Relaxed point defects in Zr16N31Li31 (Cm)

Each is one defect in a periodic cell, named by the atoms that it adds and removes. Nearby atoms may have rearranged, and its site needn't be the most stable one. Unless it was free, the lattice is the bulk crystal's, which may come from another functional.

One N vacancy (Li62N61Zr32, net moment 1 μB), relaxed in r2SCAN:
155
Lattice="0.0189 0 10.8607 0 -13.1046 0 11.4012 19.6569 0.0198" pbc="T T T"
Zr 0.947 -8.186 0.016
Zr 3.822 -3.289 0.042
Zr 0.984 -1.752 0.017
Zr 3.799 -0.003 0.016
Zr 3.821 3.271 0.021
Zr 9.396 6.517 0.021
Zr 3.806 6.551 0.026
Zr 6.643 8.197 0.036
Zr 6.657 11.475 0.015
Zr 9.53 16.416 0.145
N 0.003 -6.567 1.199
N 2.873 -4.929 1.219
N 0.054 -3.347 1.191
N 2.849 -1.644 1.245
N 5.707 -0.004 1.221
N 2.867 1.634 1.199
N 5.692 3.268 1.207
N 2.85 4.902 1.205
N 8.466 4.92 1.194
N 5.688 6.557 1.217
N 8.55 8.189 1.238
N 5.705 9.825 1.235
N 11.399 9.835 1.202
N 8.554 11.465 1.22
N 8.556 14.744 1.247
Li 1.905 -6.542 2.085
Li 1.889 -3.338 2.116
Li 4.756 -1.634 2.11
Li 1.958 0.057 2.115
Li 4.769 1.618 2.077
Li 1.891 3.219 2.053
Li 7.552 3.315 2.124
Li 4.773 4.914 2.086
Li 7.565 6.494 2.114
Li 4.759 8.183 2.103
Li 10.462 8.268 2.065
Li 7.613 9.846 2.103
Li 10.421 11.476 2.079
Li 7.623 13.11 2.112
Li 10.51 14.706 2.126
Li 8.85 4.913 3.224
Li 11.267 16.583 3.249
Li 0.049 -9.708 3.296
Li 0.012 -6.585 3.332
Li 2.902 1.648 3.339
Li 5.683 3.243 3.337
Li 2.857 4.904 3.332
Li 8.481 8.186 3.33
Li 2.89 -4.928 3.356
Li 2.844 -1.649 3.355
Li 5.715 0 3.352
Li 5.69 6.565 3.352
Li 5.708 9.822 3.363
Li 8.572 11.447 3.373
Li 8.582 14.787 3.362
Li 11.362 19.414 3.352
N 1.913 -6.559 4.204
N 1.912 -3.25 4.238
N 4.768 -1.642 4.234
N 4.767 1.629 4.222
N 1.904 3.265 4.206
N 7.605 3.263 4.232
N 4.763 4.904 4.2
N 7.647 6.561 4.246
N 4.767 8.187 4.231
N 7.611 9.825 4.247
N 10.462 11.469 4.238
N 7.619 13.102 4.237
N 10.459 14.743 4.237
N 1.892 -0.009 4.257
N 10.474 18.034 4.441
Zr 0.958 -8.185 5.42
Zr 0.951 -4.929 5.384
Zr 6.655 -1.639 5.436
Zr 3.831 -0.024 5.45
Zr 6.68 1.637 5.425
Zr 1.079 1.664 5.393
Zr 3.833 3.281 5.436
Zr 6.649 4.872 5.371
Zr 6.653 8.193 5.448
Zr 9.52 13.126 5.425
Zr 3.817 -3.288 5.47
Zr 0.98 -1.725 5.463
Zr 9.377 6.449 5.532
Zr 3.818 6.552 5.456
Zr 9.483 9.88 5.532
Zr 9.549 16.39 5.57
N 0.017 -6.567 6.635
N 2.88 -4.929 6.648
N 0.057 -3.355 6.624
N 2.86 1.627 6.641
N 5.705 3.268 6.642
N 2.868 4.903 6.639
N 8.48 4.91 6.646
N 5.692 6.552 6.649
N 11.408 9.812 6.63
N 2.879 -1.654 6.679
N 5.715 -0.01 6.654
N 8.569 8.18 6.664
N 5.716 9.824 6.668
N 8.573 11.445 6.668
N 8.565 14.733 6.68
Li 1.908 -9.831 7.51
Li 1.912 -6.551 7.51
Li 1.894 -3.335 7.547
Li 4.775 -1.646 7.541
Li 4.791 1.622 7.504
Li 4.781 4.912 7.514
Li 4.775 8.189 7.527
Li 10.483 8.222 7.516
Li 10.466 11.499 7.533
Li 7.624 13.117 7.538
Li 2.015 -0.003 7.582
Li 7.56 3.295 7.551
Li 7.541 6.5 7.566
Li 7.588 9.818 7.558
Li 10.524 14.7 7.562
Li 8.842 4.883 8.662
Li 11.26 16.602 8.659
Li 0.029 -6.579 8.772
Li 2.9 -4.93 8.783
Li 5.711 -3.28 8.805
Li 2.881 -1.67 8.794
Li 5.718 -0.005 8.79
Li 2.926 1.655 8.757
Li 5.693 3.254 8.775
Li 2.88 4.92 8.776
Li 5.68 6.566 8.79
Li 8.582 8.174 8.782
Li 11.395 9.86 8.759
Li 8.571 11.456 8.795
Li 8.599 14.785 8.801
Li 11.348 19.495 8.8
N 1.924 -6.557 9.637
N 1.918 3.263 9.625
N 4.771 4.907 9.64
N 1.925 -3.252 9.671
N 4.776 -1.647 9.673
N 1.912 -0.013 9.674
N 4.775 1.631 9.65
N 7.627 3.269 9.663
N 7.65 6.561 9.669
N 4.775 8.192 9.667
N 10.483 8.165 9.671
N 7.619 9.823 9.667
N 10.47 11.465 9.654
N 7.626 13.104 9.668
N 10.473 14.743 9.673
N 10.495 18.045 9.866
Zr 0.997 1.677 10.702
Zr 0.951 -4.935 10.807
Zr 6.672 4.883 10.809
Zr 6.689 1.64 10.865
Zr 9.524 9.822 10.874
Zr 9.521 13.116 10.862
